Relaxed structures from a DFT study of these cases:
- the reaction Hf(C2H5)2* + F* + C2H6(g) → Hf(C2H5)3* + HF(g) at a top Hf atom (originally bonded to already come out onto the surface, 6.3 Å from its site, and has 6 F) on fluorinated monoclinic HfO2(-111), with 18.3 F per nm²
- the reaction Hf(C2H5)3* + F* → Hf vacancy + HfF(C2H5)3(g) at a top Hf atom (originally bonded to already come out onto the surface, 6.3 Å from its site, and has 6 F) on fluorinated monoclinic HfO2(-111), with 18.3 F per nm²
- the reaction Hf* + 4 F* → Hf vacancy + HfF4(g) at a top Hf atom (originally bonded to already come out onto the surface, 6.3 Å from its site, and has 6 F) on fluorinated monoclinic HfO2(-111), with 18.3 F per nm²
- the reaction Hf* + 4 F* + 3 C2H6(g) → Hf vacancy + HfF(C2H5)3(g) + 3 HF(g) at a top Hf atom (originally bonded to already come out onto the surface, 6.3 Å from its site, and has 6 F) on fluorinated monoclinic HfO2(-111), with 18.3 F per nm²
- the reaction Hf(C2H5)2* + F* + Zn(C2H5)2(g) → Hf(C2H5)3* + ZnF(C2H5)(g) at a top Hf atom (originally bonded to already come out onto the surface, 6.3 Å from its site, and has 6 F) on fluorinated monoclinic HfO2(-111), with 18.3 F per nm²
- the reaction Hf* + 4 F* + 3 Zn(C2H5)2(g) → Hf vacancy + HfF(C2H5)3(g) + 3 ZnF(C2H5)(g) at a top Hf atom (originally bonded to already come out onto the surface, 6.3 Å from its site, and has 6 F) on fluorinated monoclinic HfO2(-111), with 18.3 F per nm²
- a top Hf atom (originally bonded to already come out onto the surface, 6.3 Å from its site, and has 6 F) carrying 2 C2H5 (the surface has 2 F fewer) on fluorinated monoclinic HfO2(-111), with 18.3 F per nm²
- a top Hf atom (originally bonded to already come out onto the surface, 6.3 Å from its site, and has 6 F) carrying 3 C2H5 (the surface has 3 F fewer) on fluorinated monoclinic HfO2(-111), with 18.3 F per nm²

They can include metastable forms and reference structures, such as a clean host or a free molecule. Learned potentials proposed many of the starting structures, and made any amorphous part.

A slab (6 C, 45 F, 15 H, 36 Hf and 48 O atoms), relaxed in r2SCAN+rVV10 with the first 48 atoms held:
150
Lattice="11.8704 0 0 -4.9449 11.0328 0 0 0 30" pbc="T T F"
F 9.338 1.95 6.002
F 3.736 5.632 6
F -1.868 9.308 6
F 6.496 1.331 6.55
F 0.893 5.012 6.549
F 7.156 8.689 6.55
F 2.478 2.904 6.79
F 8.741 6.584 6.793
F 3.136 10.257 6.793
F -0.059 2.375 6.91
F 6.208 6.051 6.912
F 0.603 9.726 6.913
F 7.902 3.656 7.112
F 2.297 7.333 7.113
F -3.308 11.009 7.113
F 10.588 0.273 7.436
F 4.982 3.952 7.436
F -0.624 7.63 7.437
O 4.238 0.622 7.831
Hf 9.644 2.478 7.787
O -1.368 4.301 7.831
Hf 4.039 6.155 7.787
O 4.898 7.978 7.832
Hf -1.566 9.832 7.787
Hf 6.326 0.195 8.047
Hf 0.721 3.875 8.045
Hf 6.986 7.552 8.046
Hf 3.796 2.488 8.232
Hf -1.809 6.166 8.234
Hf 4.457 9.844 8.233
F 8.348 0.873 8.5
F 2.743 4.551 8.499
F -2.862 8.229 8.502
Hf 0.484 0.349 8.714
Hf 6.749 4.027 8.713
Hf 1.143 7.705 8.713
F 1.806 2.053 8.871
O 5.873 2.157 8.941
F 8.072 5.729 8.873
O 0.267 5.835 8.941
F 2.467 9.407 8.875
O 6.533 9.512 8.942
O -0.677 2.062 9.205
O 5.588 5.74 9.205
O -0.017 9.419 9.206
O 8.494 3.226 9.455
O 2.889 6.904 9.455
O -2.716 10.583 9.456
O 3.787 2.895 10.178
O -1.813 6.576 10.175
O 4.48 10.277 10.174
O 6.598 0.195 10.465
O 0.966 3.81 10.467
O 7.286 7.56 10.509
O 0.226 0.261 10.81
O 6.486 3.932 10.807
O 0.854 7.637 10.807
Hf 5.499 1.967 11.048
Hf -0.099 5.642 11.084
Hf 6.16 9.318 11.099
Hf -0.297 2.291 11.249
O 4.89 7.765 11.24
O 4.2 0.432 11.277
O -1.389 4.07 11.336
Hf 5.965 5.983 11.299
Hf 0.367 9.67 11.316
Hf 8.529 3.491 11.528
O 4.038 5.348 11.512
Hf 2.912 7.131 11.509
Hf -2.669 10.838 11.514
O 9.628 1.687 11.576
O -1.583 9.043 11.57
Hf 8.357 0.1 11.723
Hf 2.722 3.832 11.758
Hf -2.856 7.459 11.751
O 7.997 5.535 12.042
O 2.415 9.221 11.986
O 1.74 1.837 12.105
O 1.656 5.589 12.116
O 7.207 1.885 12.3
O -3.968 9.286 12.364
O 4.52 2.919 12.619
O -1.18 6.502 12.634
O 5.133 10.218 12.642
F -0.27 2.453 13.354
O 5.877 6.107 13.397
O 0.448 10.029 13.372
O 3.423 7.476 13.533
O 8.677 3.624 13.631
O -2.271 10.984 13.65
O 2.43 3.656 13.885
O -3.235 7.298 13.887
O 3.105 11.02 13.903
F 0.793 7.495 14.007
Hf 2.157 9.06 14.074
Hf 1.458 1.661 14.198
Hf 7.667 5.362 14.151
F 0.099 4.984 14.272
O 0.208 0.058 14.436
F 6.124 8.629 14.439
Hf 7.707 2.04 14.472
Hf 4.525 3.259 14.521
F 5.6 1.321 14.585
Hf -1.117 6.77 14.597
Hf -3.512 9.315 14.56
Hf 5.173 10.609 14.625
O 6.451 3.703 14.708
F 9.745 1.538 14.929
Hf 4.728 6.895 14.999
O -1.484 8.718 15
Hf -0.667 10.592 15.127
F 3.332 1.787 15.34
O 3.976 5.032 15.289
F 9.401 5.463 15.417
F 3.828 9.132 15.352
Hf 1.784 5.031 15.499
F 0.936 2.904 15.709
F 6.656 6.147 15.741
F 1.109 9.545 15.742
F 2.59 6.93 15.81
F -2.659 10.662 15.985
F 0.145 6.293 16.199
F 7.725 8.629 16.307
F 7.593 1.76 16.352
F 5.674 10.283 16.554
F 5.087 7.643 16.84
F 4.667 0.218 16.869
F 2.058 4.528 17.277
H -2.699 6.837 17.516
H -0.142 1.321 17.572
H 3.02 8.797 18.054
Hf 6.374 8.923 18.176
H -2.169 8.248 18.429
C -2.686 7.287 18.513
H 3.511 10.428 18.502
H -3.466 10.664 18.534
C -0.115 1.101 18.642
C 3.363 9.414 18.889
C -4.501 10.735 18.908
H 10.73 1.199 19.009
C 7.756 7.453 19.034
H 0.475 1.892 19.113
H 7.245 6.478 19.057
H -2.068 6.641 19.144
C 4.645 8.841 19.516
H 2.534 9.472 19.601
H 4.468 7.81 19.854
H -4.417 10.566 19.994
H 7.779 7.78 20.089
H 4.904 9.409 20.422

A slab (6 C, 45 F, 15 H, 36 Hf and 48 O atoms), relaxed in r2SCAN+rVV10 with the first 48 atoms held:
150
Lattice="11.8704 0 0 -4.9449 11.0328 0 0 0 30" pbc="T T F"
F 9.338 1.95 6.002
F 3.736 5.632 6
F -1.868 9.308 6
F 6.496 1.331 6.55
F 0.893 5.012 6.549
F 7.156 8.689 6.55
F 2.478 2.904 6.79
F 8.741 6.584 6.793
F 3.136 10.257 6.793
F -0.059 2.375 6.91
F 6.208 6.051 6.912
F 0.603 9.726 6.913
F 7.902 3.656 7.112
F 2.297 7.333 7.113
F -3.308 11.009 7.113
F 10.588 0.273 7.436
F 4.982 3.952 7.436
F -0.624 7.63 7.437
O 4.238 0.622 7.831
Hf 9.644 2.478 7.787
O -1.368 4.301 7.831
Hf 4.039 6.155 7.787
O 4.898 7.978 7.832
Hf -1.566 9.832 7.787
Hf 6.326 0.195 8.047
Hf 0.721 3.875 8.045
Hf 6.986 7.552 8.046
Hf 3.796 2.488 8.232
Hf -1.809 6.166 8.234
Hf 4.457 9.844 8.233
F 8.348 0.873 8.5
F 2.743 4.551 8.499
F -2.862 8.229 8.502
Hf 0.484 0.349 8.714
Hf 6.749 4.027 8.713
Hf 1.143 7.705 8.713
F 1.806 2.053 8.871
O 5.873 2.157 8.941
F 8.072 5.729 8.873
O 0.267 5.835 8.941
F 2.467 9.407 8.875
O 6.533 9.512 8.942
O -0.677 2.062 9.205
O 5.588 5.74 9.205
O -0.017 9.419 9.206
O 8.494 3.226 9.455
O 2.889 6.904 9.455
O -2.716 10.583 9.456
O 3.787 2.895 10.178
O -1.813 6.576 10.175
O 4.48 10.277 10.175
O 6.598 0.196 10.465
O 0.965 3.81 10.466
O 7.285 7.561 10.509
O 0.226 0.262 10.81
O 6.486 3.931 10.807
O 0.854 7.637 10.807
Hf 5.5 1.966 11.048
Hf -0.099 5.642 11.084
Hf 6.159 9.319 11.101
Hf -0.298 2.292 11.248
O 4.89 7.765 11.24
O 4.2 0.432 11.277
O -1.389 4.07 11.337
Hf 5.966 5.983 11.299
Hf 0.367 9.67 11.316
Hf 8.529 3.491 11.528
O 4.039 5.349 11.512
Hf 2.912 7.131 11.509
Hf -2.668 10.838 11.513
O 9.628 1.687 11.574
O -1.583 9.044 11.57
Hf 8.358 0.099 11.725
Hf 2.723 3.833 11.757
Hf -2.856 7.458 11.751
O 7.997 5.534 12.041
O 2.415 9.221 11.986
O 1.738 1.838 12.105
O 1.656 5.589 12.115
O 7.207 1.884 12.301
O -3.967 9.287 12.364
O 4.519 2.917 12.618
O -1.18 6.502 12.633
O 5.133 10.22 12.645
F -0.274 2.451 13.354
O 5.877 6.107 13.396
O 0.448 10.028 13.372
O 3.423 7.477 13.533
O 8.678 3.622 13.632
O -2.273 10.986 13.652
O 2.43 3.656 13.884
O -3.236 7.297 13.885
O 3.104 11.019 13.905
F 0.793 7.494 14.007
Hf 2.156 9.061 14.074
Hf 1.454 1.664 14.196
Hf 7.667 5.36 14.151
F 0.098 4.986 14.268
O 0.209 0.058 14.437
F 6.122 8.627 14.434
Hf 7.706 2.038 14.472
Hf 4.523 3.257 14.521
F 5.595 1.318 14.586
Hf -1.118 6.769 14.597
Hf -3.511 9.314 14.555
Hf 5.174 10.607 14.632
O 6.448 3.701 14.704
F 9.742 1.536 14.938
Hf 4.727 6.893 14.996
O -1.483 8.718 14.99
Hf -0.669 10.591 15.128
F 3.326 1.786 15.343
O 3.976 5.03 15.287
F 9.399 5.462 15.418
F 3.823 9.134 15.356
Hf 1.783 5.032 15.497
F 0.932 2.915 15.703
F 6.655 6.141 15.742
F 1.107 9.545 15.742
F 2.592 6.931 15.811
F -2.66 10.648 15.992
F 0.148 6.292 16.197
F 7.728 8.608 16.296
F 7.581 1.761 16.352
F 5.687 10.262 16.553
F 5.091 7.649 16.832
F 4.663 0.215 16.871
F 2.061 4.528 17.275
H 0.151 1.233 17.448
H -2.507 7.028 17.429
H 3.238 9.085 18.127
Hf 6.418 8.881 18.168
C -2.499 7.454 18.437
H -2.031 8.44 18.368
C -0.088 1.113 18.507
H 10.712 1.309 18.611
H -3.578 10.586 18.877
H 0.441 1.908 19.042
H 7.49 6.536 19.012
H -1.842 6.822 19.04
C 7.948 7.539 18.986
H 3.942 10.448 18.994
C -4.665 10.749 18.999
C 3.63 9.403 19.099
H 4.455 7.449 19.603
C 4.782 8.494 19.569
H 2.784 9.407 19.793
H 7.971 7.858 20.042
H 7.038 10.67 20.085
H 5.081 8.764 20.589

A molecule (6 C, 1 F, 15 H and 1 Hf atoms), relaxed in r2SCAN+rVV10:
23
pbc="F F F"
Hf 0.267 0.045 1.175
F 0.883 0.501 2.909
C -1.7 -0.926 1.261
C -2.664 -0.451 0.163
H -2.157 -0.798 2.251
H -1.519 -2.008 1.161
H -2.902 0.61 0.267
H -3.614 -0.994 0.177
H -2.24 -0.583 -0.837
C 0.167 1.862 -0.059
C 1.542 2.252 -0.623
H -0.555 1.718 -0.875
H -0.234 2.684 0.55
H 1.94 1.481 -1.289
H 1.512 3.182 -1.198
H 2.279 2.397 0.172
C 1.611 -1.333 0.128
C 0.894 -1.574 -1.213
H 1.796 -2.282 0.642
H 2.593 -0.873 -0.039
H 0.625 -0.636 -1.715
H -0.031 -2.142 -1.081
H 1.507 -2.132 -1.927

A molecule (6 C, 1 F, 15 H and 1 Hf atoms), relaxed in r2SCAN+rVV10:
23
pbc="F F F"
Hf -0.645 -0.603 -0.225
F -1.599 -2.202 -0.579
C -0.936 -0.108 1.894
C -0.781 -1.361 2.768
H -1.919 0.356 2.056
H -0.197 0.653 2.185
H -1.549 -2.104 2.541
H -0.85 -1.142 3.838
H 0.187 -1.847 2.611
C 1.502 -0.938 -0.57
C 2.044 -0.412 -1.906
H 2.051 -0.482 0.269
H 1.694 -2.017 -0.489
H 1.923 0.671 -1.996
H 3.109 -0.624 -2.04
H 1.525 -0.861 -2.757
C -1.247 1.1 -1.456
C -0.459 2.179 -0.689
H -2.3 1.366 -1.554
H -0.846 0.977 -2.469
H 0.497 1.805 -0.282
H -1.023 2.561 0.163
H -0.181 3.033 -1.312
